Relaxed surfaces of InLiZn3S5 (P1)

Miller indices refer to the conventional cell with roughly a = 6.7 Å, b = 10.3 Å, c = 10.3 Å, alpha = 73.4°, beta = 70.9°, gamma = 70.9°. A slab's termination, or an adsorbate's site, needn't be the most stable one. Unless it was free, the lattice is the bulk crystal's, which may come from another functional.

A (010) slab (6 In, 6 Li, 30 S and 18 Zn atoms), relaxed in r2SCAN with the first 32 atoms held:
60
Lattice="6.7272 0 0 3.3427 9.7188 0 0 0 32.9209" pbc="T T F"
Li 5.563 4.284 11.513
S 3.294 5.048 11.688
Zn 3.448 7.268 12.163
S 7.898 8.136 12.328
In 4.483 0.93 12.838
S 2.143 1.639 12.948
Zn 2.26 3.947 13.445
S 6.713 4.526 13.648
In 6.667 6.899 14.202
S 4.374 7.771 14.236
Li 1.126 0.417 14.764
S 5.602 1.207 14.991
Zn 5.593 3.506 15.476
S 3.354 4.272 15.507
Zn 3.327 6.565 15.956
S 7.909 7.452 16.23
Zn 4.456 0.056 16.691
S 2.276 0.771 16.798
Zn 2.204 3.052 17.199
S 6.758 3.844 17.433
Li 6.723 6.175 17.902
S 4.492 7.083 17.923
Zn 4.465 9.383 18.453
S 5.635 0.393 18.691
Zn 5.657 2.723 19.134
S 3.389 3.398 19.224
In 3.313 5.794 19.631
S 7.773 6.654 20.024
Zn 7.867 8.981 20.396
S 5.645 9.714 20.469
Li 2.207 2.34 21.034
S 6.665 3.103 21.208
S 5.532 2.691 7.109
S 3.224 5.658 7.735
Zn 7.474 2.504 7.959
Zn 5.178 4.746 8.118
S 7.751 8.941 8.21
Li 3.143 7.887 8.424
Zn 4.556 1.38 8.846
S 2.381 2.326 9.327
Zn 2.331 4.783 9.62
S 6.735 5.347 9.698
In 6.703 7.805 10.054
S 4.379 8.562 10.428
S 5.647 1.923 10.888
Zn 1.119 1.121 10.959
Zn 6.81 5.331 21.705
S 4.521 6.153 21.846
In 4.517 8.636 22.391
S 8.883 9.388 22.447
Zn 5.636 1.966 22.984
S 3.381 2.655 23.088
S 7.731 5.852 23.791
In 3.311 4.984 23.898
Li 7.674 8.246 24.184
Zn 1.915 1.5 24.382
S 5.485 8.995 24.567
S 6.649 2.267 25.052
Zn 6.335 4.484 25.064
S 4.533 5.497 25.854

A (010) slab (6 In, 6 Li, 30 S and 18 Zn atoms), relaxed in r2SCAN with the first 32 atoms held:
60
Lattice="6.7272 0 0 3.3427 9.7188 0 0 0 32.9122" pbc="T T F"
In 4.483 0.93 11.627
S 2.143 1.639 11.737
Zn 2.26 3.947 12.233
S 6.713 4.526 12.437
In 6.667 6.899 12.99
S 4.374 7.771 13.024
Li 1.126 0.417 13.553
S 5.602 1.207 13.78
Zn 5.593 3.506 14.265
S 3.354 4.272 14.296
Zn 3.327 6.565 14.744
S 7.909 7.452 15.019
Zn 4.456 0.056 15.479
S 2.276 0.771 15.587
Zn 2.204 3.052 15.987
S 6.758 3.844 16.222
Li 6.723 6.175 16.691
S 4.492 7.083 16.712
Zn 4.465 9.383 17.241
S 5.635 0.393 17.479
Zn 5.657 2.723 17.922
S 3.389 3.398 18.013
In 3.313 5.794 18.42
S 7.773 6.654 18.812
Zn 7.867 8.981 19.184
S 5.645 9.714 19.258
Li 2.207 2.34 19.822
S 6.665 3.103 19.997
Zn 6.818 5.323 20.472
S 4.541 6.191 20.637
In 4.468 8.704 21.147
S 8.856 9.413 21.257
S 7.729 9.125 7.041
Li 3.291 9.04 7.311
S 2.105 2.33 7.888
Zn 4.095 1.343 8.149
S 6.692 5.345 8.286
In 6.782 7.695 8.787
Zn 1.899 4.383 8.859
S 4.472 8.568 9.261
Zn 1.17 1.174 9.677
S 5.65 1.965 9.716
Li 5.602 4.363 10.225
S 3.316 5.064 10.477
Zn 3.43 7.312 10.962
S 7.893 8.144 11.074
Zn 5.609 2.001 21.755
S 3.348 2.6 21.889
In 3.3 4.909 22.612
S 7.747 5.851 22.557
Li 7.879 8.204 23.241
S 5.633 9.062 23.251
S 6.708 2.318 23.8
Zn 2.281 1.662 23.889
Zn 6.391 4.544 23.892
Zn 4.162 7.903 24.541
S 4.517 5.587 24.612
Zn 5.143 1.007 25.169
S 8.958 8.55 25.317
S 3.361 2.127 25.741

A (111) slab (6 In, 6 Li, 30 S and 18 Zn atoms), relaxed in r2SCAN with the first 23 atoms held:
60
Lattice="10.2776 0 0 -2.9307 9.854 0 0 0 26.4547" pbc="T T F"
S 8.19 4.044 11.055
In 2.821 0.833 11.182
S 1.484 2.861 11.453
In 3.813 9.402 11.654
S 5.174 1.554 11.907
Zn 7.371 8.194 12.068
S 8.973 0.293 12.299
Zn 0.726 7.032 12.426
S -0.735 8.857 12.673
Li 4.48 5.901 12.887
S 2.887 7.698 13.139
Zn 8.09 4.741 13.316
S 6.672 6.558 13.531
Zn 1.454 3.535 13.694
S 0.023 5.359 13.914
Zn 5.254 2.342 14.218
S 3.685 4.067 14.244
Zn 8.781 1.093 14.506
S 7.403 2.951 14.652
Li -0.721 9.692 14.92
S 0.724 1.738 14.996
Zn 3.027 8.562 15.306
S 4.477 0.524 15.44
S 8.736 5.008 7.286
Zn -0.022 3.498 7.61
S 2.217 3.833 7.683
Zn 3.539 2.1 8.047
S 5.793 2.494 8.017
S 9.522 1.354 8.328
Zn 7.335 0.894 8.387
S 2.85 0.045 8.774
Li 1.414 7.987 8.778
Zn -2.348 9.505 8.81
S 3.708 8.723 9.192
Zn -1.338 5.601 9.422
Zn 5.234 7.061 9.597
S 7.412 7.534 9.756
Zn 2.121 4.531 9.915
S 0.732 6.329 10.217
In 5.978 3.425 10.331
S 4.324 5.234 10.508
Li 9.564 2.11 10.821
Zn 6.674 7.242 15.805
S 5.207 9.148 15.826
Zn 0.017 6.122 16.122
S -1.446 7.927 16.262
In 3.848 4.955 16.6
S 2.218 6.837 16.64
Li 7.449 3.836 17.194
S 5.991 5.722 17.326
In 0.741 2.656 17.377
Zn 8.232 0.501 17.768
S -0.548 4.667 17.788
In 4.573 1.087 17.915
S 3.064 3.143 18.132
Zn -1.324 9.158 18.149
S 6.743 1.899 18.59
Li 1.005 6.922 18.709
S -0.021 0.745 18.771
S 0.595 9.211 19.29

A (342) slab (18 In, 18 Li, 90 S and 54 Zn atoms), relaxed in r2SCAN with the first 60 atoms held:
180
Lattice="16.4791 0 0 5.4989 19.441 0 0 0 24.2666" pbc="T T F"
S 4.173 0.011 11.11
S 7.783 1.239 11.064
Zn 13.79 2.001 11.136
S 11.517 2.585 11.083
Zn 0.972 3.322 11.116
Zn 4.534 4.56 11.126
In 8.223 5.967 11.056
S 5.845 6.523 11.115
Li 11.928 7.147 11.123
S 6.024 18.062 11.143
Li 10.11 0.613 11.192
S 15.143 3.906 11.165
S 2.325 5.2 11.206
S 9.653 7.931 11.158
In 15.507 8.315 11.164
S 13.223 9.184 11.16
In 2.941 9.712 11.196
S 16.962 10.427 11.224
Zn 6.515 10.943 11.222
S 4.282 11.747 11.197
Zn 10.121 12.233 11.169
S 7.859 12.87 11.217
Li 13.806 13.649 11.183
Zn 17.394 14.95 11.202
S 15.171 15.595 11.213
Zn 21.033 16.219 11.178
S 18.796 16.863 11.195
Zn 11.887 18.774 11.182
S 11.454 14.191 11.268
Zn 8.314 17.633 11.258
In 16.465 0.136 12.999
S 5.044 14.849 13.007
S 8.778 16.195 13.026
S 14.086 0.692 13.058
Li 3.691 1.317 13.066
S 1.415 2.101 13.101
In 7.27 2.485 13.107
S 4.985 3.353 13.103
In 11.182 3.881 13.139
S 12.524 5.916 13.14
Zn 1.883 6.403 13.112
Li 5.569 7.818 13.126
Zn 9.156 9.119 13.145
Zn 12.796 10.388 13.121
S 10.558 11.033 13.138
S 14.266 12.232 13.085
Zn 20.129 12.944 13.125
S 17.914 13.621 13.053
Li 7.371 14.223 13.135
Zn 11.051 15.612 13.079
Zn 14.712 16.932 13.059
S 12.404 17.517 13.108
Zn 18.274 18.17 13.069
S 16.066 18.81 13.149
S 8.724 4.597 13.167
Zn 14.757 5.112 13.165
S 16.1 7.039 13.16
S 3.217 8.36 13.211
S 6.933 9.765 13.156
Zn 16.555 11.802 13.201
S 2.316 5.164 7.042
S 4.121 11.621 7.022
S 5.767 18.151 7.005
S 7.688 12.877 7.073
S 11.52 14.31 7.102
S 4.113 0.253 7.167
S 7.691 1.504 7.172
S 11.429 2.772 7.178
S 15.311 4.014 7.247
S 5.905 6.549 7.173
S 9.675 7.917 7.245
S 13.284 9.15 7.237
S 17.011 10.279 7.184
S 15.132 15.656 7.238
S 18.767 16.925 7.25
Li 8.188 6.109 7.378
Li 10.03 12.388 7.381
Li 11.848 19.018 7.496
In 8.051 18.002 7.604
Zn 4.445 4.961 7.671
Zn 15.406 8.726 7.721
Zn 19.281 10.001 7.682
Zn 6.211 11.227 7.681
Zn 13.674 13.997 7.666
In 9.889 0.96 7.795
In 13.739 2.315 7.761
Zn 1.086 3.543 7.82
Zn 11.772 7.52 7.773
Zn 17.278 15.31 7.781
Zn 20.927 16.497 7.757
In 16.471 11.768 9.048
Li 3.734 12.871 9.027
Li 1.944 6.366 9.09
S 16.082 7.065 9.132
Zn 5.606 7.731 9.055
Zn 9.208 9.119 9.107
Zn 12.741 10.375 9.124
In 7.323 14.05 9.126
Li 5.529 19.439 9.13
Zn 3.716 1.357 9.227
Zn 7.263 2.624 9.2
S 5.039 3.282 9.222
S 8.746 4.472 9.156
Zn 14.666 5.203 9.222
S 12.445 5.817 9.166
S 3.28 8.373 9.184
S 14.106 12.332 9.172
In 11.156 15.477 9.187
Zn 18.345 18.062 9.214
S 14.202 0.552 9.325
S 1.428 1.908 9.313
Zn 11.008 4.047 9.279
S 6.894 9.707 9.26
S 10.555 11.036 9.264
S 17.952 13.709 9.253
S 4.989 14.927 9.276
S 8.697 16.23 9.268
Zn 14.685 16.748 9.261
S 12.484 17.548 9.26
S 16.093 18.67 9.292
S 13.327 8.976 14.931
S 16.991 10.3 14.949
In 13.688 13.794 14.933
S 2.364 5.182 15.038
S 6.052 6.373 15.011
S 9.668 7.801 15.004
S 4.163 11.611 14.995
S 11.316 14.294 15.029
S 15.227 15.667 15.034
In 21.04 16.17 15.039
S 18.729 16.939 15.024
S 4.294 0.07 15.061
Zn 10.117 0.612 15.095
S 7.855 1.227 15.119
Zn 17.412 3.308 15.122
S 15.177 3.895 15.059
Zn 11.849 7.058 15.114
Zn 2.788 9.708 15.068
Zn 6.521 10.982 15.086
Zn 10.036 12.297 15.067
S 7.81 12.904 15.07
Li 17.494 14.921 15.097
S 6.013 18.23 15.11
S 11.461 2.567 15.18
Zn 4.652 4.462 15.193
Li 15.622 8.284 15.222
In 8.494 17.461 15.154
Zn 12.034 18.719 15.18
Li 13.787 1.966 15.293
Zn 8.355 5.923 15.345
Zn 3.602 1.71 16.53
Zn 14.626 5.548 16.522
Zn 18.086 6.714 16.522
In 5.392 8.094 16.548
In 12.593 10.588 16.519
Zn 20.109 13.174 16.521
Zn 7.282 14.501 16.535
Zn 10.888 4.327 16.612
In 16.574 11.999 16.584
Zn 14.567 17.323 16.551
Zn 18.271 18.589 16.571
Zn 16.317 0.487 16.678
Li 9.068 9.267 16.776
Li 7.294 2.84 16.877
Li 10.969 15.756 16.948
S 1.409 2.022 16.997
S 12.439 5.928 17.025
S 3.043 8.477 17.037
S 4.995 3.32 17.091
S 8.776 4.669 17.147
S 6.797 9.912 17.132
S 10.438 11.244 17.14
S 14.202 12.424 17.111
S 5.062 14.852 17.072
S 12.443 17.55 17.076
S 16.095 18.892 17.054
S 16.044 7.123 17.237
S 8.608 16.173 17.194
S 14.225 0.648 17.279
S 18.047 13.693 17.282

A (3-11) slab (18 In, 18 Li, 90 S and 54 Zn atoms), relaxed in r2SCAN with the first 60 atoms held:
180
Lattice="16.5016 0 0 5.5087 19.4261 0 0 0 24.2644" pbc="T T F"
Zn 5.495 3.82 11.107
S 17.772 5.823 11.098
In 5.628 7.785 11.054
S 17.868 9.664 11.077
S 7.005 9.795 11.122
Li 11.02 11.614 11.146
Li 5.473 11.691 11.148
S 12.347 13.643 11.082
Zn 16.577 15.467 11.096
S 17.925 17.391 11.107
S 12.36 17.525 11.118
Zn 5.511 0.01 11.222
Zn 16.509 0.068 11.152
S 6.893 1.937 11.183
S 1.381 1.959 11.161
S 12.424 1.96 11.221
Zn 16.474 3.849 11.191
In 10.922 4.04 11.203
S 6.916 5.715 11.192
S 12.412 5.962 11.225
Zn 16.476 7.765 11.213
Zn 11.003 7.869 11.155
S 12.413 9.706 11.181
Li 16.552 11.689 11.157
S 17.943 13.616 11.18
Zn 5.432 15.562 11.201
Zn 11.128 15.616 11.243
S 6.763 17.511 11.25
In 16.421 19.314 11.164
S 6.844 13.673 11.269
S 15.093 0.047 13.023
Zn 2.821 1.872 13.038
S 4.17 3.796 13.049
Zn 13.749 9.651 13.049
S 9.525 11.654 13.039
In 13.883 13.616 12.995
S 9.621 15.495 13.019
S 4.188 0.021 13.122
Zn 8.178 1.967 13.143
S 15.106 3.93 13.059
In 2.665 5.719 13.106
Zn 8.262 5.899 13.094
S 9.635 7.79 13.103
S 15.148 7.768 13.125
Zn 8.227 9.68 13.133
In 19.177 9.871 13.144
S 15.171 11.546 13.133
Zn 19.257 13.7 13.096
S 20.668 15.537 13.123
S 15.26 15.626 13.064
Li 19.274 17.445 13.087
Li 8.305 17.519 13.099
Li 13.728 17.521 13.09
S 9.59 0.078 13.211
Zn 13.874 2.021 13.185
S 9.509 3.916 13.192
Zn 13.766 5.841 13.164
S 4.177 7.79 13.162
S 4.165 11.793 13.166
Zn 8.23 13.596 13.155
S 17.939 5.706 6.985
S 6.857 5.854 7.044
S 12.376 2.042 7.093
S 12.383 5.889 7.075
S 6.913 17.329 7.09
S 12.583 17.579 7.131
S 1.521 1.919 7.237
S 7.026 2.057 7.195
S 6.929 9.722 7.222
S 12.469 9.66 7.223
S 18.022 9.692 7.187
S 12.506 13.442 7.209
S 6.771 13.528 7.193
S 17.994 17.454 7.167
Li 0.194 0.001 7.334
S 17.983 13.732 7.252
Li 5.726 0.176 7.44
Li 16.685 19.423 7.353
Zn 11.368 4.005 7.648
Zn 5.902 7.727 7.615
In 11.494 15.579 7.642
Zn 16.958 3.777 7.72
Zn 5.921 3.931 7.71
In 16.792 7.605 7.73
Zn 11.334 7.708 7.759
Zn 5.756 11.527 7.794
Zn 11.377 11.515 7.771
In 16.843 11.717 7.823
Zn 5.781 15.52 7.757
Zn 16.862 15.686 7.796
In 13.824 1.945 8.997
Li 8.237 5.826 9.006
S 9.538 0.017 9.148
Zn 2.77 2.021 9.14
Zn 8.137 1.952 9.142
Li 2.797 5.734 9.09
Li 13.651 5.824 9.096
S 4.102 7.788 9.099
Zn 8.277 9.601 9.112
Zn 19.19 17.521 9.086
S 9.621 3.84 9.152
S 4.185 3.864 9.23
S 15.221 3.973 9.215
Zn 13.616 9.674 9.22
S 9.637 11.556 9.192
S 4.026 11.685 9.214
In 8.174 13.508 9.209
Zn 13.792 13.64 9.203
S 15.093 15.564 9.245
Zn 13.694 17.572 9.206
In 8.079 17.724 9.169
S 20.677 19.328 9.229
S 4.173 0.109 9.274
S 9.652 7.777 9.265
S 15.045 7.813 9.349
Zn 2.859 9.712 9.253
S 14.981 11.647 9.324
Zn 19.285 13.653 9.279
S 9.644 15.577 9.299
S 20.605 15.567 9.276
In 0.16 0.063 14.929
S 12.303 1.909 14.931
S 17.727 17.507 14.931
S 1.466 2.093 15.005
S 12.389 5.83 15.032
S 6.845 5.885 14.963
S 12.436 9.623 15.013
S 6.869 9.752 15
S 6.864 13.571 15.034
S 17.845 13.608 14.991
Zn 5.491 15.426 15.017
Zn 10.905 0.03 15.137
Zn 5.461 0.133 15.078
S 6.875 1.959 15.051
Li 16.469 4.034 15.134
Zn 11.027 7.743 15.053
S 17.792 9.759 15.149
In 10.872 11.486 15.11
S 12.459 13.593 15.12
Zn 16.487 15.489 15.087
In 10.979 15.63 15.09
S 6.861 17.362 15.079
S 12.377 17.627 15.066
Li 5.467 3.9 15.196
Li 10.971 3.92 15.165
S 17.895 5.929 15.172
Zn 16.441 7.83 15.161
Zn 5.448 11.562 15.184
Zn 16.415 11.639 15.186
Zn 5.597 7.867 15.322
Zn 19.579 13.426 16.446
Zn 8.559 1.938 16.525
Zn 14.086 6.01 16.514
Zn 8.545 13.615 16.55
In 19.539 17.378 16.467
Zn 8.594 17.608 16.525
Zn 14.135 17.567 16.494
Zn 3.183 2.04 16.552
In 13.996 2.185 16.601
Zn 3.245 5.84 16.625
In 8.654 5.816 16.589
Zn 14.317 13.639 16.665
Li 14.039 9.719 16.845
Li 3.011 9.715 16.907
Li 8.376 9.74 16.852
S 4.169 0.047 17.032
S 9.824 7.835 17.048
S 20.719 15.401 17.041
S 15.212 15.658 17.011
S 9.699 0.034 17.081
S 15.21 0.032 17.093
S 4.271 7.748 17.109
S 15.281 7.755 17.101
S 4.271 11.724 17.111
S 15.247 11.735 17.125
S 9.559 15.606 17.103
S 9.672 3.751 17.246
S 4.151 3.891 17.203
S 9.661 11.79 17.184
S 15.144 4.083 17.287

A (121) slab (9 In, 9 Li, 45 S and 27 Zn atoms), relaxed in r2SCAN with the first 30 atoms held:
90
Lattice="10.2776 0 0 -5.1188 13.035 0 0 0 27.7222" pbc="T T F"
Li -0.702 7.817 11.816
Li 4.398 3.435 11.891
Li 4.48 12.169 11.885
S 6.665 4.285 12.026
S 1.514 0.017 12.143
S 1.484 8.812 12.054
Zn 8.146 2.621 12.764
In 2.821 6.896 12.771
Zn -2.187 11.348 12.811
S 0.028 3.475 13.021
S 0.023 12.175 13.046
S 5.174 7.874 13.07
Zn 1.556 1.768 13.672
Zn 1.454 10.463 13.713
In 6.744 5.985 13.794
S 3.685 11.192 13.946
S 3.689 2.614 13.99
S -1.304 6.946 14.011
Zn 5.111 0.906 14.587
Zn 0.024 5.115 14.729
Zn 5.254 9.658 14.737
S 7.278 1.821 14.79
S -2.874 10.399 14.833
S 2.196 5.985 14.949
In 8.88 0.098 15.448
Zn 3.657 4.259 15.592
Zn -1.497 8.692 15.58
S 0.724 9.492 15.709
S 0.843 0.978 15.792
S 5.817 5.183 15.906
S 8.943 0.001 7.26
S 3.671 4.553 7.29
S -1.355 8.83 7.377
Li 1.709 3.348 7.466
Li 7.048 7.584 7.483
Li 2.03 11.584 7.498
S 7.429 3.635 8.265
S 2.24 7.952 8.289
S -2.808 12.273 8.304
Zn 0.024 7.532 8.536
Zn 5.305 11.813 8.462
In 5.071 3.128 8.575
In 8.768 1.658 9.048
Zn 3.494 6.193 9.001
Zn -1.465 10.488 8.967
S 5.825 6.817 9.311
S 0.78 2.561 9.413
S 0.732 11.294 9.36
Zn 2.174 9.567 9.942
Zn 7.461 5.262 10.047
Zn 2.189 0.727 10.062
S 4.37 10.492 10.1
S -0.675 6.055 10.156
S 4.386 1.622 10.303
In 5.978 8.778 10.804
Zn 0.7 4.345 10.947
S 2.914 5.155 11.035
Zn 0.78 12.933 10.967
S -2.074 9.671 11.141
S 8.016 0.848 11.243
Li 7.385 3.462 16.516
Li 2.197 7.788 16.518
Li -2.897 12.16 16.463
S 4.412 0.144 16.693
S 4.459 8.664 16.689
S -0.692 4.348 16.776
Zn 5.893 6.992 17.429
In 0.639 11.295 17.43
Zn 0.744 2.683 17.492
S -2.16 7.738 17.621
S 2.991 3.428 17.668
S 3.019 12.198 17.713
Zn -0.644 5.968 18.463
Zn 4.349 1.646 18.57
S 6.604 2.497 18.62
S 1.494 6.877 18.623
In 4.532 10.219 18.639
S -3.53 11.273 18.689
Zn 3.168 5.382 18.781
Zn -1.96 9.638 18.83
Zn 8.398 1.162 18.901
S 5.123 6.229 19.523
S 0.119 1.794 19.555
S 0.021 10.353 19.619
Zn 1.827 0.319 19.792
In 6.945 4.623 19.778
Zn 1.722 8.802 19.769
S 3.79 0.842 20.539
S -1.298 5.419 20.57
S 3.556 9.611 20.698
